Relaxed structures from a DFT study of an O vacancy near the interface of amorphous SiO2 on β-Ga2O3(-201)

They can include metastable forms and reference structures, such as a clean host or a free molecule. Learned potentials proposed many of the starting structures, and made any amorphous part.

A periodic cell (Ga60O155Si33, charge +1, net moment 1 μB), relaxed in HSE06:
248
Lattice="10.5862 0 0 0.3246 10.5813 0 0 0 27.0751" pbc="T T T"
Ga 4.105 6.859 0.325
Ga 8.005 0.611 0.379
Ga 10.275 2.907 0.646
Ga 1.764 4.782 0.684
O 9.786 1.129 0.85
O 3.516 5.185 0.846
O 5.83 7.195 0.921
O 8.059 9.416 0.909
O 8.972 6.536 1.045
O 1.435 3.05 1.123
O 2.07 0.33 1.237
Ga 6.39 8.857 1.322
O 10.761 8.896 1.273
O 6.955 1.653 1.423
O 3.05 8.016 1.409
O 4.125 2.396 1.49
O 6.302 4.491 1.47
O 5.149 10.126 1.54
O 9.086 3.868 1.591
O 0.848 5.995 1.694
Ga 4.565 4.108 2.211
Ga 0.164 0.099 2.277
Ga 5.328 1.233 2.337
Ga 7.451 3.251 2.297
Ga 6.593 6.121 2.328
Ga 9.043 8.49 2.286
Ga 2.484 2.118 2.41
Ga 1.486 7.564 2.428
Ga 3.534 9.628 2.422
Ga 9.705 5.48 2.523
O 7.211 8.029 2.984
O 0.798 1.546 3.312
O 1.717 9.328 3.337
O 9.538 10.082 3.267
O 2.989 3.701 3.401
O 7.969 5.349 3.446
O 5.088 5.7 3.387
O 10.05 7.308 3.415
O 3.493 0.762 3.469
O 5.795 2.891 3.461
O 6.372 0.13 3.654
O 8.537 2.307 3.671
O 0.138 4.408 3.743
O 4.542 8.565 3.695
O 2.321 6.559 3.803
Ga 8.044 0.63 4.161
Ga 10.239 2.707 4.185
Ga 1.853 4.837 4.227
Ga 4.051 6.893 4.25
Ga 6.203 9.07 4.25
Ga 1.58 9.422 5.219
Ga 3.45 0.942 5.305
Ga 5.623 3.091 5.262
Ga 7.802 5.238 5.276
Ga 9.964 7.33 5.275
O 5.122 1.426 5.895
O 7.305 3.575 5.872
O 9.483 5.668 5.898
O 1.047 7.785 5.87
O 3.243 9.853 5.865
O 0.102 0.04 6.014
O 7.927 0.733 6.048
O 6.62 6.423 6.035
O 8.765 8.532 5.987
O 2.309 2.145 6.103
O 10.136 2.817 6.066
O 4.465 4.257 6.087
O 1.706 4.915 6.099
O 3.874 7.035 6.103
O 6.045 9.182 6.081
Ga 8.339 2.469 7.048
Ga 9.434 10.049 7.004
Ga 6.129 0.382 7.125
Ga 0.747 1.56 7.058
Ga 2.935 3.673 7.117
Ga 10.549 4.55 7.085
Ga 5.072 5.805 7.071
Ga 2.111 6.671 7.07
Ga 7.229 7.957 7.071
Ga 4.265 8.815 7.116
O 9.549 1.224 8.058
O 8.985 3.965 8.14
O 3.287 5.414 8.117
O 0.567 6.087 8.123
O 5.476 7.564 8.085
O 2.721 8.198 8.115
O 7.647 9.71 8.078
O 4.891 10.367 8.135
O 6.821 1.897 8.176
O 1.139 3.318 8.167
O 1.741 0.505 8.339
O 6.099 4.744 8.306
O 8.286 6.884 8.267
O 10.444 8.99 8.267
O 3.955 2.635 8.425
Ga 7.795 5.201 8.76
Ga 9.987 7.302 8.803
Ga 1.562 9.4 8.846
Ga 3.417 0.958 8.99
Ga 5.647 3.083 8.966
Ga 9.462 1.281 9.872
Ga 5.293 7.688 9.93
Ga 7.447 9.854 9.931
Ga 1.033 3.379 10.028
Ga 3.118 5.53 9.954
O 7.002 8.136 10.418
O 9.17 10.256 10.442
O 4.807 5.991 10.454
O 0.49 1.732 10.585
O 7.715 5.286 10.628
O 2.676 3.882 10.66
O 9.875 7.305 10.665
O 4.218 8.909 10.707
O 1.367 9.421 10.691
O 6.003 0.386 10.838
O 3.176 1.145 10.821
O 5.748 3.277 10.841
O 2.033 6.742 10.793
O 10.435 4.494 10.993
O 8.49 2.278 11.217
Ga 8.018 7.043 11.539
Ga 10.271 9.134 11.577
Ga 8.72 4.145 11.678
Ga 0.506 6.155 11.735
Ga 5.657 4.956 11.772
Ga 2.737 8.329 11.759
Ga 1.535 0.642 11.89
Ga 6.416 1.845 11.999
Ga 4.7 10.425 11.973
Ga 3.506 2.79 12.088
O 8.713 8.61 12.475
O 10.431 0.137 12.641
O 6.437 6.408 12.595
O 2.984 9.973 12.705
Ga 9.149 1.341 12.803
O 4.764 1.591 12.804
O 9.074 5.932 12.834
O 0.784 7.863 12.823
O 4.234 4.39 12.914
O 1.864 2.304 12.967
O 7.271 3.603 13.034
O 3.716 7.224 12.996
O 1.447 5.136 13.075
O 5.751 9.325 13.199
O 7.514 0.718 13.283
Ga 7.525 9.467 13.523
O 9.573 3.001 13.719
Ga 3.121 5.676 13.687
Ga 5.455 7.569 13.721
Ga 0.854 3.546 13.835
Si 8.543 6.532 14.331
Si 8.114 3.59 14.447
Si 0.633 7.91 14.45
O 7.434 7.725 14.493
O 0.877 9.407 14.948
O 9.852 7.232 14.978
O 8.179 5.089 15.051
O 1.718 6.889 15.09
O 4.838 7.183 15.39
O 7.676 2.471 15.517
O 0.627 4.278 15.483
O 9.138 0.224 15.712
O 3.074 5.121 15.726
Si 1.449 5.547 16
Si 0.387 10.33 16.171
O 0.963 1.067 16.445
Si 8.039 1.179 16.453
O 2.921 2.793 16.526
Si 3.976 4.006 16.605
Si 4.816 7.984 16.755
O 3.857 9.317 16.833
O 6.737 0.35 16.929
O 6.335 8.453 17.14
Si 1.939 1.907 17.445
O 0.876 5.992 17.41
O 0.429 9.356 17.441
O 8.816 1.68 17.759
O 4.183 7.095 17.969
Si 6.667 9.757 18.027
O 4.228 4.525 18.126
O 2.956 0.976 18.244
O 8.034 4.108 18.191
Si 3.733 10.025 18.3
O 1.141 2.812 18.504
O 9.027 6.412 18.686
O 6.355 6.038 18.782
Si 10.643 6.251 18.791
Si 8.33 2.697 18.904
Si 4.751 5.897 18.873
O 5.277 10.045 18.853
Si 0.909 9.122 18.973
O 7.92 9.514 19.025
Si 7.801 5.432 19.097
O 2.5 9.354 19.132
O 0.638 7.603 19.41
O 6.942 2.186 19.565
O 0.385 5.009 19.737
Si 0.452 3.407 19.847
O 10.477 10.083 19.805
O 9.549 2.792 19.951
Si 8.933 9.798 20.271
O 4.226 5.986 20.391
O 7.8 4.971 20.641
O 8.034 0.463 21.096
Si 6.854 1.551 21.066
O 1.216 3.109 21.205
O 5.417 0.861 21.299
O 9.039 8.572 21.318
O 3.244 10.289 21.717
Si 7.217 4.355 22.028
Si 4.324 5.617 21.982
O 3.453 2.319 22.092
O 7.236 2.737 22.086
Si 4.047 0.838 22.155
O 5.658 4.733 22.177
Si 2.272 3.361 22.392
O 2.967 4.816 22.375
O 0.83 8.811 22.537
Si 9.773 8.668 22.768
Si 2.108 9.793 22.826
O 4.472 6.896 22.956
O 8.195 4.933 23.163
O 1.15 0.607 23.305
O 9.235 10.017 23.504
O 9.28 7.35 23.566
O 4.433 0.58 23.701
O 1.488 3.1 23.806
O 3.012 9.208 24.025
Si 8.232 6.229 24.129
O 6.707 6.678 24.28
Si 0.9 1.72 24.424
Si 5.2 7.225 24.393
O 5.498 8.816 24.598
Si 4.351 9.921 24.634
O 9.904 1.615 24.753
Si 8.978 0.256 24.892
O 8.707 5.786 25.59
O 4.273 6.742 25.604
O 7.665 0.73 25.669
O 1.633 1.398 25.842
O 9.929 9.72 25.909
O 4.061 10.462 26.133
O 10.791 7.236 26.299
O 1.798 9.35 26.357
Si 2.243 0.149 26.683
O 10.708 4.642 26.714
Si 0.353 8.781 26.695
Si 9.772 6.038 26.752

A periodic cell (Ga60O155Si33), relaxed in HSE06:
248
Lattice="10.5862 0 0 0.3246 10.5813 0 0 0 27.0751" pbc="T T T"
Ga 4.102 6.876 0.32
Ga 8.003 0.611 0.39
Ga 10.272 2.913 0.637
Ga 1.761 4.795 0.664
O 9.784 1.136 0.848
O 3.516 5.193 0.819
O 5.832 7.199 0.909
O 8.062 9.415 0.907
O 8.973 6.555 1.05
O 1.435 3.062 1.101
O 2.058 0.348 1.23
Ga 6.392 8.859 1.322
O 10.764 8.902 1.266
O 6.95 1.662 1.414
O 3.047 8.027 1.401
O 4.126 2.4 1.473
O 6.306 4.493 1.453
O 5.148 10.129 1.52
O 9.083 3.881 1.57
O 0.847 6.007 1.672
Ga 4.568 4.111 2.195
Ga 0.171 0.1 2.273
Ga 5.327 1.235 2.329
Ga 7.453 3.256 2.293
Ga 6.601 6.121 2.316
Ga 9.051 8.48 2.278
Ga 2.485 2.122 2.393
Ga 1.489 7.566 2.428
Ga 3.541 9.63 2.418
Ga 9.713 5.481 2.519
O 7.221 8.019 2.972
O 0.807 1.55 3.296
O 1.729 9.328 3.331
O 9.547 10.076 3.253
O 5.8 2.892 3.447
O 2.994 3.703 3.377
O 7.975 5.34 3.432
O 5.091 5.7 3.364
O 10.068 7.304 3.409
O 3.505 0.764 3.452
O 6.387 0.118 3.625
O 8.552 2.296 3.641
O 0.154 4.4 3.717
O 4.561 8.557 3.673
O 2.338 6.549 3.781
Ga 8.056 0.623 4.149
Ga 10.248 2.704 4.176
Ga 1.865 4.833 4.222
Ga 4.063 6.89 4.244
Ga 6.219 9.064 4.243
Ga 1.603 9.411 5.222
Ga 3.47 0.934 5.295
Ga 5.641 3.083 5.254
Ga 7.818 5.231 5.269
Ga 9.989 7.318 5.276
O 7.334 3.558 5.839
O 3.275 9.838 5.839
O 5.149 1.408 5.862
O 9.507 5.649 5.871
O 1.078 7.766 5.852
O 0.125 0.03 6.001
O 7.958 0.715 6.024
O 10.151 2.802 6.047
O 6.639 6.422 6.012
O 8.79 8.521 5.972
O 2.326 2.137 6.082
O 4.481 4.253 6.063
O 1.723 4.905 6.085
O 3.894 7.028 6.09
O 6.074 9.176 6.066
Ga 8.368 2.452 7.029
Ga 9.463 10.033 7.005
Ga 6.155 0.362 7.105
Ga 0.77 1.547 7.057
Ga 2.955 3.665 7.11
Ga 10.568 4.539 7.077
Ga 5.091 5.799 7.066
Ga 2.133 6.66 7.078
Ga 7.259 7.944 7.067
Ga 4.288 8.807 7.112
O 9.575 1.205 8.049
O 6.85 1.873 8.118
O 1.149 3.295 8.137
O 9.006 3.952 8.117
O 3.312 5.403 8.103
O 0.585 6.074 8.106
O 5.509 7.564 8.063
O 2.745 8.193 8.1
O 7.685 9.693 8.058
O 4.915 10.359 8.109
O 6.145 4.72 8.248
O 8.331 6.864 8.246
O 1.773 0.479 8.317
O 10.486 8.964 8.251
O 3.994 2.609 8.379
Ga 7.823 5.189 8.755
Ga 10.022 7.287 8.828
Ga 5.689 3.059 8.917
Ga 1.593 9.383 8.87
Ga 3.443 0.947 8.978
Ga 9.506 1.246 9.874
Ga 5.331 7.685 9.922
Ga 7.506 9.823 9.922
Ga 1.039 3.364 10.01
Ga 3.165 5.502 9.968
O 4.879 5.968 10.364
O 7.056 8.105 10.379
O 9.229 10.211 10.423
O 0.538 1.702 10.56
O 2.696 3.833 10.57
O 7.755 5.271 10.618
O 9.931 7.29 10.682
O 4.24 8.886 10.698
O 1.403 9.399 10.707
O 6.046 0.36 10.787
O 3.204 1.119 10.801
O 5.889 3.24 10.75
O 2.072 6.724 10.776
O 10.469 4.491 10.977
O 8.547 2.249 11.206
Ga 8.053 7.034 11.548
Ga 10.323 9.107 11.609
Ga 8.77 4.125 11.677
Ga 5.761 4.939 11.678
Ga 0.579 6.129 11.776
Ga 2.783 8.281 11.804
Ga 1.57 0.627 11.908
Ga 6.462 1.821 11.945
Ga 3.529 2.757 12.044
Ga 4.74 10.402 11.954
O 8.746 8.6 12.468
O 4.287 4.356 12.632
O 6.466 6.411 12.56
O 10.465 0.124 12.652
O 4.811 1.564 12.746
O 3.029 9.954 12.705
Ga 9.188 1.338 12.821
O 9.118 5.926 12.825
O 0.88 7.836 12.875
O 1.889 2.301 12.956
O 7.317 3.614 12.991
O 3.761 7.147 12.985
O 1.543 5.107 13.068
O 5.793 9.301 13.142
O 7.547 0.701 13.256
Ga 7.552 9.453 13.519
O 9.605 3.007 13.694
Ga 3.276 5.539 13.697
Ga 5.468 7.56 13.726
Ga 0.916 3.566 13.88
Si 8.578 6.541 14.319
Si 8.143 3.612 14.416
O 7.441 7.714 14.483
Si 0.726 7.859 14.521
O 9.863 7.283 14.934
O 8.194 5.103 15.03
O 0.917 9.384 15.004
O 3.931 4.85 15.246
O 1.723 6.806 15.251
O 4.784 7.438 15.396
O 7.682 2.497 15.473
O 0.531 4.321 15.473
O 9.154 0.277 15.737
Si 0.402 10.357 16.181
Si 1.257 5.549 16.266
O 0.969 1.1 16.456
Si 8.047 1.246 16.455
O 2.829 2.942 16.548
Si 3.249 4.518 16.657
Si 4.756 8.151 16.785
O 6.741 0.432 16.944
O 3.816 9.498 16.872
O 6.285 8.563 17.203
O 0.204 6.165 17.32
Si 1.891 2.019 17.448
O 0.384 9.43 17.485
O 8.776 1.829 17.756
O 4.121 4.7 18.038
O 4.098 7.27 18.003
Si 6.629 9.876 18.057
O 2.901 1.126 18.31
O 7.973 4.261 18.264
Si 3.692 10.181 18.343
O 1.029 2.894 18.5
O 6.222 6.14 18.845
Si 8.265 2.817 18.915
Si 4.619 6.01 18.861
Si 10.42 6.394 18.86
O 5.244 10.197 18.884
O 8.822 6.615 19.005
Si 0.878 9.207 19.005
O 7.882 9.629 19.057
Si 7.644 5.539 19.211
O 2.463 9.475 19.167
O 0.608 7.68 19.428
O 6.9 2.257 19.588
O 0.303 5.118 19.711
Si 0.368 3.517 19.837
O 10.442 10.161 19.851
O 9.468 2.9 19.984
Si 8.894 9.88 20.3
O 4.117 6.032 20.405
O 7.615 4.999 20.724
O 7.98 0.528 21.146
Si 6.793 1.606 21.078
O 1.14 3.223 21.198
O 5.348 0.925 21.294
O 8.994 8.634 21.329
O 3.189 10.353 21.721
Si 4.227 5.681 21.994
Si 3.98 0.917 22.145
O 3.368 2.392 22.082
O 7.12 2.763 22.149
Si 7.08 4.377 22.108
O 5.523 4.759 22.271
Si 2.189 3.436 22.391
O 2.867 4.899 22.42
O 0.794 8.838 22.548
Si 9.736 8.693 22.769
Si 2.058 9.842 22.821
O 4.417 6.975 22.949
O 8.092 4.94 23.224
O 1.074 0.647 23.296
O 9.246 7.359 23.55
O 9.199 10.031 23.523
O 4.37 0.667 23.695
O 1.414 3.141 23.808
O 2.97 9.277 24.024
Si 8.183 6.265 24.142
O 6.671 6.758 24.288
Si 0.844 1.755 24.421
Si 5.16 7.299 24.377
O 5.461 8.892 24.566
Si 4.314 9.994 24.618
O 9.852 1.646 24.77
Si 8.945 0.272 24.904
O 8.672 5.835 25.604
O 4.244 6.813 25.596
O 7.631 0.725 25.686
O 1.589 1.418 25.832
O 9.924 9.744 25.914
O 4.039 10.52 26.124
O 10.781 7.255 26.286
O 1.793 9.368 26.354
Si 2.218 0.178 26.674
O 10.696 4.662 26.696
Si 9.763 6.059 26.748
Si 0.349 8.797 26.69

A periodic cell (Ga120O312Si66), relaxed in HSE06:
498
Lattice="10.9108 10.5813 0 -10.2616 10.5813 0 0 0 27.0751" pbc="T T T"
Ga -6.481 6.849 0.31
Ga 4.105 6.849 0.31
Ga -2.265 11.189 0.377
Ga 8.321 11.189 0.377
Ga -0.324 2.908 0.667
Ga 1.756 4.779 0.699
Ga 0.001 13.49 0.667
Ga 2.081 15.36 0.699
O -0.807 1.128 0.846
O 3.508 5.181 0.839
O -0.483 11.709 0.846
O 3.833 15.763 0.839
O -4.765 7.191 0.921
O 5.822 7.191 0.921
O -2.54 9.414 0.909
O 8.046 9.414 0.909
O 1.429 3.042 1.117
O -1.615 6.549 1.056
O 1.753 13.623 1.117
O -1.291 17.13 1.056
O -8.189 10.917 1.219
O 2.397 10.917 1.219
Ga -4.208 8.853 1.34
O 0.176 8.901 1.272
Ga 6.378 8.853 1.34
O 0.5 19.482 1.272
O -7.547 8.013 1.39
O 3.039 8.013 1.39
O -3.32 12.235 1.414
O 7.266 12.235 1.414
O -4.295 4.489 1.477
O -5.448 10.124 1.54
O 5.138 10.124 1.54
O -6.144 12.974 1.492
O 4.442 12.974 1.492
O -3.97 15.07 1.477
O -1.519 3.877 1.592
O -1.194 14.458 1.592
O 0.832 5.996 1.695
O 1.156 16.577 1.695
Ga -5.707 14.684 2.222
Ga 4.879 14.684 2.222
Ga -3.148 3.246 2.31
Ga -4.008 6.117 2.342
Ga -1.552 8.478 2.285
Ga -10.111 10.673 2.284
Ga 0.475 10.673 2.284
Ga -4.943 11.809 2.346
Ga 5.643 11.809 2.346
Ga -2.824 13.827 2.31
Ga -3.684 16.698 2.342
Ga -1.228 19.06 2.285
Ga 1.487 7.559 2.434
Ga -7.061 9.623 2.425
Ga 3.525 9.623 2.425
Ga -7.787 12.691 2.412
Ga 2.799 12.691 2.412
Ga 1.812 18.14 2.434
Ga -0.898 5.481 2.546
Ga -0.573 16.062 2.546
O -3.387 8.019 2.984
O 7.199 8.019 2.984
O 0.783 1.543 3.306
O -8.88 9.324 3.335
O 1.707 9.324 3.335
O -1.061 10.071 3.266
O 9.525 10.071 3.266
O 1.107 12.124 3.306
O 2.972 3.699 3.395
O -5.516 5.694 3.389
O 5.07 5.694 3.389
O -0.553 7.3 3.424
O 3.296 14.28 3.395
O -0.228 17.881 3.424
O -2.635 5.339 3.46
O -6.784 11.338 3.468
O 3.802 11.338 3.468
O -4.479 13.464 3.466
O 6.107 13.464 3.466
O -2.311 15.92 3.46
O -3.894 10.693 3.644
O 6.692 10.693 3.644
O -2.054 2.286 3.66
O 0.132 4.391 3.736
O -6.048 8.549 3.682
O 4.539 8.549 3.682
O -1.729 12.868 3.66
O 0.457 14.973 3.736
O 2.32 6.545 3.793
O 2.645 17.126 3.793
Ga -0.361 2.697 4.204
Ga 1.841 4.831 4.242
Ga -2.228 11.198 4.178
Ga 8.358 11.198 4.178
Ga -0.036 13.278 4.204
Ga 2.166 15.412 4.242
Ga -6.544 6.885 4.271
Ga 4.043 6.885 4.271
Ga -4.395 9.061 4.267
Ga 6.191 9.061 4.267
Ga -9.04 9.422 5.233
Ga 1.546 9.422 5.233
Ga -2.81 5.229 5.302
Ga -0.649 7.324 5.292
Ga -6.846 11.518 5.314
Ga 3.74 11.518 5.314
Ga -4.662 13.661 5.275
Ga 5.924 13.661 5.275
Ga -2.485 15.81 5.302
Ga -0.324 17.905 5.292
O -7.366 9.839 5.849
O 3.22 9.839 5.849
O -3.299 3.555 5.867
O -1.12 5.652 5.892
O 1.031 7.772 5.854
O -5.163 11.987 5.877
O 5.423 11.987 5.877
O -2.974 14.136 5.867
O -0.796 16.233 5.892
O 1.355 18.353 5.854
O -4 6.416 6.034
O 6.586 6.416 6.034
O -1.856 8.511 6.004
O 8.731 8.511 6.004
O -10.201 10.618 6.021
O 0.385 10.618 6.021
O -0.486 2.812 6.075
O 1.685 4.915 6.103
O -6.733 7.028 6.112
O 3.853 7.028 6.112
O -4.565 9.165 6.087
O 6.021 9.165 6.087
O -2.364 11.298 6.053
O 8.222 11.298 6.053
O -7.997 12.722 6.093
O 2.589 12.722 6.093
O -0.162 13.393 6.075
O -5.817 14.833 6.092
O 4.769 14.833 6.092
O 2.009 15.496 6.103
Ga -1.194 10.042 7.037
Ga 9.393 10.042 7.037
Ga 0.701 1.562 7.086
Ga -2.283 2.462 7.077
Ga 2.898 3.671 7.122
Ga -0.076 4.547 7.11
Ga -5.531 5.792 7.104
Ga 5.055 5.792 7.104
Ga 2.084 6.668 7.087
Ga -3.385 7.926 7.106
Ga 7.201 7.926 7.106
Ga -6.352 8.803 7.125
Ga 4.234 8.803 7.125
Ga -4.166 10.945 7.131
Ga 6.421 10.945 7.131
Ga 1.025 12.143 7.086
Ga -1.958 13.043 7.077
Ga 3.223 14.252 7.122
Ga 0.249 15.128 7.11
Ga 2.409 17.249 7.087
O -1.088 1.224 8.089
O 3.275 5.416 8.123
O 0.535 6.088 8.121
O -5.14 7.553 8.097
O 5.446 7.553 8.097
O -7.906 8.205 8.104
O 2.68 8.205 8.104
O -2.973 9.683 8.084
O 7.613 9.683 8.084
O -5.736 10.362 8.113
O 4.85 10.362 8.113
O -0.764 11.806 8.089
O 3.599 15.997 8.123
O 0.86 16.669 8.121
O 1.102 3.319 8.161
O -1.636 3.956 8.162
O -3.487 12.465 8.164
O 7.099 12.465 8.164
O 1.427 13.9 8.161
O -1.311 14.537 8.162
O -4.485 4.725 8.324
O -2.336 6.82 8.296
O -0.176 8.956 8.253
O -8.561 11.072 8.327
O 2.025 11.072 8.327
O -4.161 15.306 8.324
O -2.011 17.401 8.296
O 0.149 19.537 8.253
O -6.339 13.198 8.385
O 4.247 13.198 8.385
Ga -0.646 7.282 8.829
Ga -0.321 17.864 8.829
Ga -2.808 5.152 8.907
Ga -9.074 9.394 8.858
Ga 1.512 9.394 8.858
Ga -2.483 15.733 8.907
Ga -6.886 11.531 8.973
Ga 3.7 11.531 8.973
Ga -4.661 13.65 8.967
Ga 5.925 13.65 8.967
Ga -1.232 1.335 9.931
Ga -0.908 11.916 9.931
Ga 0.956 3.423 10.036
Ga 3.132 5.521 9.976
Ga -5.313 7.668 9.958
Ga 5.274 7.668 9.958
Ga -3.155 9.818 9.952
Ga 7.431 9.818 9.952
Ga 1.281 14.004 10.036
Ga 3.456 16.103 9.976
O -3.592 8.091 10.405
O 6.994 8.091 10.405
O -1.434 10.247 10.406
O 9.152 10.247 10.406
O -5.764 5.967 10.471
O 4.822 5.967 10.471
O 0.416 1.771 10.581
O 2.632 3.877 10.614
O 0.74 12.352 10.581
O 2.957 14.459 10.614
O -0.76 7.303 10.682
O -6.395 8.912 10.686
O 4.191 8.912 10.686
O 1.318 9.412 10.692
O -0.435 17.884 10.682
O 1.643 19.993 10.692
O -2.916 5.2 10.781
O 2.036 6.764 10.769
O -4.28 10.943 10.822
O 6.306 10.943 10.822
O -7.114 11.724 10.787
O 3.472 11.724 10.787
O -4.631 13.821 10.823
O 5.955 13.821 10.823
O -2.591 15.781 10.781
O 2.361 17.346 10.769
O -0.22 4.573 10.934
O 0.104 15.154 10.934
O -1.94 12.868 11.261
O 8.646 12.868 11.261
Ga -2.608 7.035 11.606
Ga -0.362 9.168 11.605
Ga -2.283 17.616 11.606
Ga -0.038 19.749 11.605
Ga 0.501 6.181 11.687
Ga -7.885 8.366 11.739
Ga 2.702 8.366 11.739
Ga 0.825 16.762 11.687
Ga -4.524 15.502 11.803
Ga 6.062 15.502 11.803
Ga -8.771 11.279 11.904
Ga 1.815 11.279 11.904
Ga -1.811 4.136 11.98
Ga -5.921 10.449 11.951
Ga 4.665 10.449 11.951
Ga -3.84 12.421 11.972
Ga 6.746 12.421 11.972
Ga -6.722 13.377 12.014
Ga 3.864 13.377 12.014
Ga -1.486 14.718 11.98
O -1.938 8.645 12.456
O 8.648 8.645 12.456
O -4.219 6.473 12.626
O 6.368 6.473 12.626
O 0.119 10.749 12.633
O 10.705 10.749 12.633
O -7.646 10.001 12.68
O 2.94 10.001 12.68
O 4.196 4.416 12.83
O 0.689 7.855 12.831
O -5.503 12.167 12.775
O 5.084 12.167 12.775
O 4.52 14.997 12.83
O 1.014 18.436 12.831
O 1.926 2.306 12.926
O -1.625 5.945 12.944
Ga -1.139 11.989 12.913
Ga 9.447 11.989 12.913
O 2.25 12.887 12.926
O -1.3 16.526 12.944
O 1.42 5.157 13.016
O -6.935 7.28 13.007
O 3.651 7.28 13.007
O 1.744 15.738 13.016
O -4.888 9.371 13.178
O 5.698 9.371 13.178
O -3.29 14.264 13.17
O 7.296 14.264 13.17
O -0.899 3.099 13.339
O -2.777 11.322 13.334
O 7.809 11.322 13.334
O -0.575 13.68 13.339
Ga -3.111 9.511 13.524
Ga 7.475 9.511 13.524
Ga 3.095 5.679 13.585
Ga 3.419 16.261 13.585
Ga 0.84 3.538 13.731
Ga -5.203 7.637 13.716
Ga 5.384 7.637 13.716
Ga 1.164 14.12 13.731
Si -2.187 6.571 14.412
Si -1.863 17.152 14.412
O -3.206 7.85 14.517
O 7.38 7.85 14.517
Si 0.543 7.879 14.462
Si 0.867 18.461 14.462
Si -3.612 3.865 14.822
Si -3.287 14.446 14.822
O 0.843 9.379 14.946
O 1.167 19.96 14.946
O -0.822 7.216 15.038
O -0.498 17.797 15.038
O 1.65 6.862 15.062
O 1.974 17.443 15.062
O -2.807 5.252 15.155
O -2.482 15.833 15.155
O 0.745 4.186 15.442
O -5.755 7.251 15.405
O 4.831 7.251 15.405
O 1.069 14.767 15.442
O -2.622 13.131 15.518
O 7.964 13.131 15.518
O -4.776 14.55 15.494
O 5.81 14.55 15.494
O 3.137 5.158 15.64
O -1.015 10.982 15.631
O 9.571 10.982 15.631
O 3.462 15.739 15.64
Si 1.498 5.495 15.943
Si 1.823 16.076 15.943
Si -10.112 10.444 16.096
Si 0.475 10.444 16.096
O 1.139 1.143 16.295
O 1.464 11.724 16.295
Si 4.171 4.099 16.403
Si -2.172 11.856 16.395
Si 8.414 11.856 16.395
O -7.042 13.383 16.435
O 3.544 13.383 16.435
Si 4.496 14.681 16.403
Si -5.732 8.041 16.765
Si 4.855 8.041 16.765
O -6.681 9.379 16.84
O 3.905 9.379 16.84
O -3.416 10.942 16.899
O 7.17 10.942 16.899
O -4.209 8.493 17.152
O 6.378 8.493 17.152
Si -8.156 12.587 17.297
Si 2.43 12.587 17.297
O 0.941 5.928 17.368
O 0.504 9.559 17.435
O 1.266 16.509 17.368
O 0.829 20.141 17.435
O -1.38 12.318 17.713
O 9.206 12.318 17.713
O 4.485 4.587 17.92
O 4.809 15.169 17.92
O -6.336 7.152 17.997
O 4.25 7.152 17.997
Si -3.846 9.805 18.008
Si 6.74 9.805 18.008
O -2.522 4.148 18.19
O -7.248 11.639 18.208
O 3.338 11.639 18.208
O -2.198 14.729 18.19
O 1.28 2.94 18.335
Si -6.784 10.115 18.29
Si 3.802 10.115 18.29
O 1.604 13.522 18.335
Si 0.17 6.269 18.75
O -1.45 6.42 18.703
Si 0.495 16.851 18.75
O -1.125 17.001 18.703
Si -5.721 5.914 18.81
Si 4.865 5.913 18.81
O -4.121 6.136 18.824
O -5.234 10.14 18.83
O 5.352 10.14 18.83
O -3.797 16.718 18.824
Si -2.164 2.735 18.872
Si 0.989 9.207 18.934
Si -1.839 13.316 18.872
Si 1.314 19.789 18.934
O -2.605 9.543 19.026
O 7.981 9.543 19.026
Si -2.697 5.47 19.108
O -8.011 9.448 19.139
O 2.576 9.448 19.139
Si -2.373 16.051 19.108
O 0.747 7.659 19.282
O 1.072 18.24 19.282
O -3.202 12.781 19.574
O 7.384 12.781 19.574
Si 0.604 3.449 19.727
O 0.537 5.061 19.736
Si 0.928 14.03 19.727
O 0.862 15.642 19.736
O -0.041 10.092 19.831
O 0.283 20.673 19.831
O -0.892 2.845 19.855
O -0.567 13.426 19.855
O 4.294 5.888 20.323
Si -1.588 9.803 20.268
Si 8.998 9.803 20.268
O 4.619 16.469 20.323
O -2.693 4.979 20.648
O -2.368 15.56 20.648
O 1.38 3.064 21.064
O -2.147 11.045 21.114
O 8.439 11.045 21.114
Si -3.318 12.137 21.066
Si 7.269 12.137 21.066
O 1.705 13.645 21.064
O -1.494 8.565 21.308
O -4.759 11.451 21.307
O 5.827 11.451 21.307
O -1.169 19.146 21.308
O -7.264 10.275 21.725
O 3.322 10.275 21.725
Si 4.387 5.586 21.93
Si 4.712 16.167 21.93
Si -3.291 4.356 22.023
Si -2.966 14.937 22.023
O -6.726 12.878 22.134
O 3.86 12.878 22.134
O -2.937 13.32 22.092
O 7.649 13.32 22.092
Si -6.129 11.399 22.165
Si 4.457 11.399 22.165
O -4.53 15.304 22.158
O 6.056 15.304 22.158
Si 2.334 3.335 22.331
O 3.029 4.791 22.335
Si 2.659 13.916 22.331
O 3.354 15.373 22.335
O 0.88 8.797 22.531
O 1.205 19.378 22.531
Si -0.766 8.662 22.76
Si -8.425 9.781 22.811
Si 2.161 9.781 22.811
Si -0.441 19.244 22.76
O -6.074 6.869 22.913
O 4.512 6.869 22.913
O -2.327 4.926 23.174
O -2.002 15.508 23.174
O -9.07 11.174 23.276
O 1.516 11.174 23.276
O -1.305 10.006 23.502
O 9.281 10.006 23.502
O -1.268 7.349 23.563
O -0.944 17.93 23.563
O 1.486 3.091 23.715
O -5.745 11.119 23.708
O 4.841 11.119 23.708
O 1.81 13.672 23.715
O -7.537 9.194 24.021
O 3.049 9.194 24.021
Si -2.319 6.23 24.129
Si -1.994 16.812 24.129
O -3.853 6.656 24.247
O 6.733 6.656 24.247
Si 0.936 1.716 24.383
Si -5.366 7.189 24.369
Si 5.22 7.189 24.369
Si 1.261 12.297 24.383
O -5.064 8.775 24.607
O 5.522 8.775 24.607
Si -6.197 9.895 24.639
Si 4.39 9.895 24.639
O -0.64 1.597 24.737
O -0.316 12.179 24.737
Si -1.257 10.832 24.89
Si 9.329 10.832 24.89
O -1.869 5.813 25.604
O -6.292 6.7 25.581
O 4.294 6.7 25.581
O -1.544 16.395 25.604
O -2.57 11.324 25.656
O 8.016 11.324 25.656
O -8.57 11.992 25.797
O 2.016 11.992 25.797
O -0.666 9.707 25.917
O 9.921 9.707 25.917
O -6.505 10.442 26.131
O 4.081 10.442 26.131
O 0.225 7.237 26.312
O -8.792 9.373 26.333
O 1.794 9.373 26.333
O 0.55 17.818 26.312
O 0.117 4.643 26.722
Si 0.363 8.785 26.7
Si -8.002 10.739 26.668
Si 2.585 10.739 26.668
O 0.441 15.225 26.722
Si 0.687 19.366 26.7
Si -0.803 6.048 26.772
Si -0.478 16.629 26.772
